Relaxed structures from a DFT study of HNMe2 adsorbed on bare RuAl(110)

They can include metastable forms and reference structures, such as a clean host or a free molecule. Learned potentials proposed many of the starting structures, and made any amorphous part.

A slab (Al32C2H7NRu32), relaxed in r2SCAN+rVV10 with the first 32 atoms held:
74
Lattice="11.9071 0 0 -5.9535 8.4196 0 0 0 27" pbc="T T F"
Al 1.488 0 5
Al 4.465 0 5
Al 7.442 0 5
Al 10.419 0 5
Ru 0 2.105 5
Ru 2.977 2.105 5
Ru 5.954 2.105 5
Ru 8.93 2.105 5
Al -1.488 4.21 5
Al 1.488 4.21 5
Al 4.465 4.21 5
Al 7.442 4.21 5
Ru -2.977 6.315 5
Ru 0 6.315 5
Ru 2.977 6.315 5
Ru 5.954 6.315 5
Ru 0 0 7.105
Ru 2.977 0 7.105
Ru 5.954 0 7.105
Ru 8.93 0 7.105
Al -1.488 2.105 7.105
Al 1.488 2.105 7.105
Al 4.465 2.105 7.105
Al 7.442 2.105 7.105
Ru -2.977 4.21 7.105
Ru 0 4.21 7.105
Ru 2.977 4.21 7.105
Ru 5.954 4.21 7.105
Al -4.465 6.315 7.105
Al -1.488 6.315 7.105
Al 1.488 6.315 7.105
Al 4.465 6.315 7.105
Al 1.501 0.001 9.192
Al 4.453 0.001 9.192
Al 7.461 0 9.215
Al 10.4 0.001 9.215
Ru 0.003 2.097 9.191
Ru 2.977 2.11 9.191
Ru 5.95 2.097 9.192
Ru 8.93 2.1 9.191
Al -1.482 4.208 9.186
Al 1.482 4.213 9.186
Al 4.472 4.213 9.187
Al 7.437 4.208 9.187
Ru -2.976 6.311 9.192
Ru -0.004 6.323 9.19
Ru 2.977 6.32 9.192
Ru 5.958 6.324 9.19
Ru 2.977 0.001 11.309
Ru 5.933 0.002 11.271
Al 1.491 2.108 11.288
Al 4.46 2.112 11.29
Al 7.447 2.105 11.262
Al 10.417 2.101 11.259
Ru -2.973 4.208 11.276
Ru -0.001 4.208 11.296
Ru 2.973 4.213 11.276
Ru 5.955 4.208 11.29
Al -4.459 6.308 11.29
Al -1.492 6.312 11.289
Al 1.482 6.318 11.258
Al 4.469 6.312 11.26
Ru -5.932 8.415 11.27
Ru 8.932 0.002 11.447
N 2.988 8.333 13.696
H 2.959 7.321 13.797
H 6.851 0.032 13.937
H 5.085 8.337 13.909
H 7.731 1.536 14.256
H 10.244 1.464 14.252
C 10.165 0.383 14.372
C 7.753 0.453 14.385
H 10.139 0.141 15.442
H 7.782 0.218 15.455

A slab (Al32C2H7NRu32), relaxed in r2SCAN+rVV10 with the first 32 atoms held:
74
Lattice="11.9071 0 0 -5.9535 8.4196 0 0 0 27" pbc="T T F"
Al 1.488 0 5
Al 4.465 0 5
Al 7.442 0 5
Al 10.419 0 5
Ru 0 2.105 5
Ru 2.977 2.105 5
Ru 5.954 2.105 5
Ru 8.93 2.105 5
Al -1.488 4.21 5
Al 1.488 4.21 5
Al 4.465 4.21 5
Al 7.442 4.21 5
Ru -2.977 6.315 5
Ru 0 6.315 5
Ru 2.977 6.315 5
Ru 5.954 6.315 5
Ru 0 0 7.105
Ru 2.977 0 7.105
Ru 5.954 0 7.105
Ru 8.93 0 7.105
Al -1.488 2.105 7.105
Al 1.488 2.105 7.105
Al 4.465 2.105 7.105
Al 7.442 2.105 7.105
Ru -2.977 4.21 7.105
Ru 0 4.21 7.105
Ru 2.977 4.21 7.105
Ru 5.954 4.21 7.105
Al -4.465 6.315 7.105
Al -1.488 6.315 7.105
Al 1.488 6.315 7.105
Al 4.465 6.315 7.105
Al 4.459 0.002 9.185
Al 7.448 0.002 9.187
Ru 0 2.101 9.191
Ru 2.974 2.113 9.191
Ru 5.954 2.11 9.191
Ru 8.934 2.113 9.192
Al -1.476 4.209 9.192
Al 1.476 4.21 9.191
Al 4.484 4.21 9.215
Al 7.423 4.21 9.215
Ru -2.972 6.307 9.189
Ru 0 6.319 9.192
Ru 2.973 6.306 9.191
Ru 5.953 6.31 9.192
Al -4.458 8.417 9.187
Al 4.459 8.417 9.187
Ru 2.979 0.003 11.295
Ru 5.949 0.002 11.276
Ru 8.931 0.002 11.291
Al -1.483 2.1 11.289
Al 1.486 2.101 11.288
Al 4.468 2.112 11.26
Al 7.438 2.103 11.261
Ru -2.956 4.209 11.271
Ru 0.002 4.21 11.309
Ru 2.955 4.214 11.27
Al -4.459 6.315 11.256
Al -1.485 6.317 11.288
Al 1.483 6.323 11.29
Al 4.462 6.314 11.263
Ru -5.951 8.417 11.276
Ru 5.959 4.208 11.447
N 5.987 4.295 13.697
H 5.958 5.307 13.798
H 8.086 4.291 13.894
H 3.899 4.177 13.954
H 7.294 2.745 14.243
H 4.781 2.672 14.262
C 4.804 3.755 14.393
C 7.216 3.825 14.364
H 7.198 4.068 15.433
H 4.842 3.987 15.465

A slab (Al32C2H7NRu32), relaxed in r2SCAN+rVV10 with the first 32 atoms held:
74
Lattice="11.9071 0 0 -5.9535 8.4196 0 0 0 27" pbc="T T F"
Al 1.488 0 5
Al 4.465 0 5
Al 7.442 0 5
Al 10.419 0 5
Ru 0 2.105 5
Ru 2.977 2.105 5
Ru 5.954 2.105 5
Ru 8.93 2.105 5
Al -1.488 4.21 5
Al 1.488 4.21 5
Al 4.465 4.21 5
Al 7.442 4.21 5
Ru -2.977 6.315 5
Ru 0 6.315 5
Ru 2.977 6.315 5
Ru 5.954 6.315 5
Ru 0 0 7.105
Ru 2.977 0 7.105
Ru 5.954 0 7.105
Ru 8.93 0 7.105
Al -1.488 2.105 7.105
Al 1.488 2.105 7.105
Al 4.465 2.105 7.105
Al 7.442 2.105 7.105
Ru -2.977 4.21 7.105
Ru 0 4.21 7.105
Ru 2.977 4.21 7.105
Ru 5.954 4.21 7.105
Al -4.465 6.315 7.105
Al -1.488 6.315 7.105
Al 1.488 6.315 7.105
Al 4.465 6.315 7.105
Al 4.461 0.002 9.192
Al 10.412 0.003 9.182
Ru 0.002 2.104 9.185
Ru 2.974 2.108 9.188
Ru 5.954 2.102 9.189
Ru 8.929 2.106 9.188
Al -1.486 4.209 9.192
Al 1.475 4.216 9.177
Al 4.476 4.207 9.178
Al 7.442 4.213 9.185
Ru -2.974 6.312 9.188
Ru -0.005 6.319 9.186
Ru 2.997 6.31 9.227
Ru 5.938 6.319 9.222
Al -4.455 8.416 9.179
Al 1.49 8.415 9.189
Ru 2.967 4.187 11.245
Ru 0.013 0.014 11.255
Ru 5.948 0 11.287
Ru 8.93 0.027 11.285
Al -1.482 2.117 11.275
Al 1.485 2.105 11.289
Al 4.461 2.095 11.285
Al 7.443 2.103 11.289
Ru -2.975 4.211 11.284
Ru 0.006 4.215 11.297
Ru 5.958 4.181 11.28
Al -4.457 6.311 11.273
Al -1.491 6.315 11.286
Al 1.473 6.321 11.262
Ru -2.983 8.417 11.295
Al 4.476 6.316 11.465
H 3.458 5.546 13.643
N 4.256 6.186 13.605
H 2.996 7.875 13.678
H 5.637 4.613 13.797
C 3.856 7.457 14.228
H 4.685 8.162 14.159
C 5.38 5.551 14.309
H 6.245 6.213 14.268
H 3.569 7.321 15.275
H 5.13 5.335 15.352

A slab (Al32C2H7NRu32), relaxed in rev-vdW-DF2 with the first 32 atoms held:
74
Lattice="11.9714 0 0 -5.9857 8.465 0 0 0 27.1458" pbc="T T F"
Al 1.496 0 5.027
Al 4.489 0 5.027
Al 7.482 0 5.027
Al 10.475 0 5.027
Ru 0 2.116 5.027
Ru 2.993 2.116 5.027
Ru 5.986 2.116 5.027
Ru 8.978 2.116 5.027
Al -1.496 4.233 5.027
Al 1.496 4.233 5.027
Al 4.489 4.233 5.027
Al 7.482 4.233 5.027
Ru -2.993 6.349 5.027
Ru 0 6.349 5.027
Ru 2.993 6.349 5.027
Ru 5.986 6.349 5.027
Ru 0 0 7.143
Ru 2.993 0 7.143
Ru 5.986 0 7.143
Ru 8.978 0 7.143
Al -1.496 2.116 7.143
Al 1.496 2.116 7.143
Al 4.489 2.116 7.143
Al 7.482 2.116 7.143
Ru -2.993 4.233 7.143
Ru 0 4.233 7.143
Ru 2.993 4.233 7.143
Ru 5.986 4.233 7.143
Al -4.489 6.349 7.143
Al -1.496 6.349 7.143
Al 1.496 6.349 7.143
Al 4.489 6.349 7.143
Al 1.508 0.001 9.231
Al 4.478 0.001 9.232
Ru 0.003 2.108 9.239
Ru 2.993 2.12 9.24
Ru 5.982 2.108 9.241
Ru 8.979 2.111 9.239
Al -1.49 4.231 9.229
Al 1.49 4.235 9.23
Al 4.495 4.235 9.23
Al 7.477 4.231 9.23
Ru -2.992 6.346 9.241
Ru -0.004 6.357 9.239
Ru 2.993 6.355 9.241
Ru 5.99 6.358 9.239
Al 7.504 0 9.262
Al 10.454 0.001 9.261
Ru 2.993 0 11.346
Ru 5.961 0 11.315
Al 7.486 2.116 11.341
Al 10.474 2.114 11.337
Ru -2.989 4.231 11.318
Ru -0.001 4.231 11.337
Ru 2.99 4.236 11.319
Ru 5.987 4.23 11.333
Al 4.494 6.347 11.338
Al 1.492 6.351 11.337
Ru -5.959 8.462 11.314
Al 1.5 2.122 11.37
Al 4.484 2.123 11.372
Al -4.484 6.34 11.373
Al -1.5 6.344 11.372
Ru 8.98 0.004 11.494
N 3.007 8.381 13.758
H 2.99 7.359 13.856
H 6.89 0.007 13.998
H 5.116 8.409 13.966
H 7.758 1.533 14.321
H 10.284 1.491 14.316
C 7.794 0.442 14.449
C 10.217 0.4 14.435
H 7.827 0.207 15.529
H 10.194 0.155 15.513

A slab (Al32C2H7NRu32), relaxed in vdW-DF2 with the first 32 atoms held:
74
Lattice="12.2309 0 0 -6.1155 8.6486 0 0 0 27.7344" pbc="T T F"
Al 1.528 0 5.136
Al 4.586 0 5.136
Al 7.644 0 5.136
Al 10.702 0 5.136
Ru 0 2.162 5.136
Ru 3.058 2.162 5.136
Ru 6.116 2.162 5.136
Ru 9.173 2.162 5.136
Al -1.529 4.324 5.136
Al 1.529 4.324 5.136
Al 4.586 4.324 5.136
Al 7.644 4.324 5.136
Ru -3.058 6.487 5.136
Ru 0 6.487 5.136
Ru 3.058 6.487 5.136
Ru 6.116 6.487 5.136
Ru 0 0 7.298
Ru 3.058 0 7.298
Ru 6.116 0 7.298
Ru 9.173 0 7.298
Al -1.528 2.162 7.298
Al 1.529 2.162 7.298
Al 4.586 2.162 7.298
Al 7.644 2.162 7.298
Ru -3.058 4.324 7.298
Ru 0 4.324 7.298
Ru 3.058 4.324 7.298
Ru 6.116 4.324 7.298
Al -4.586 6.487 7.298
Al -1.528 6.487 7.298
Al 1.529 6.487 7.298
Al 4.586 6.487 7.298
Al 1.542 0 9.429
Al 4.574 0 9.429
Ru 0.003 2.153 9.436
Ru 3.058 2.166 9.436
Ru 6.113 2.153 9.437
Ru 9.173 2.154 9.439
Al -1.522 4.322 9.428
Al 1.522 4.327 9.429
Al 4.593 4.327 9.429
Al 7.638 4.322 9.429
Ru -3.058 6.482 9.437
Ru -0.003 6.495 9.434
Ru 3.058 6.495 9.44
Ru 6.119 6.496 9.435
Al 7.671 0 9.466
Al 10.675 0.001 9.466
Ru 3.057 0 11.595
Al 1.533 2.168 11.611
Al 4.581 2.17 11.612
Al 7.647 2.163 11.581
Al 10.7 2.158 11.577
Ru -3.054 4.324 11.568
Ru -0.001 4.322 11.588
Ru 3.055 4.326 11.569
Ru 6.116 4.322 11.583
Al -1.533 6.48 11.611
Al 1.524 6.487 11.575
Al 4.591 6.485 11.578
Al 7.649 6.477 11.613
Ru -6.087 8.646 11.56
Ru -0.028 8.647 11.559
Ru 9.172 0.004 11.765
H 3.077 7.511 14.245
N 3.054 8.527 14.157
H 0.941 8.535 14.395
H 5.162 8.628 14.405
H 7.851 1.433 14.738
H 10.415 1.492 14.736
C 7.929 0.352 14.852
C 10.383 0.409 14.856
H 7.962 0.106 15.921
H 10.356 0.167 15.926
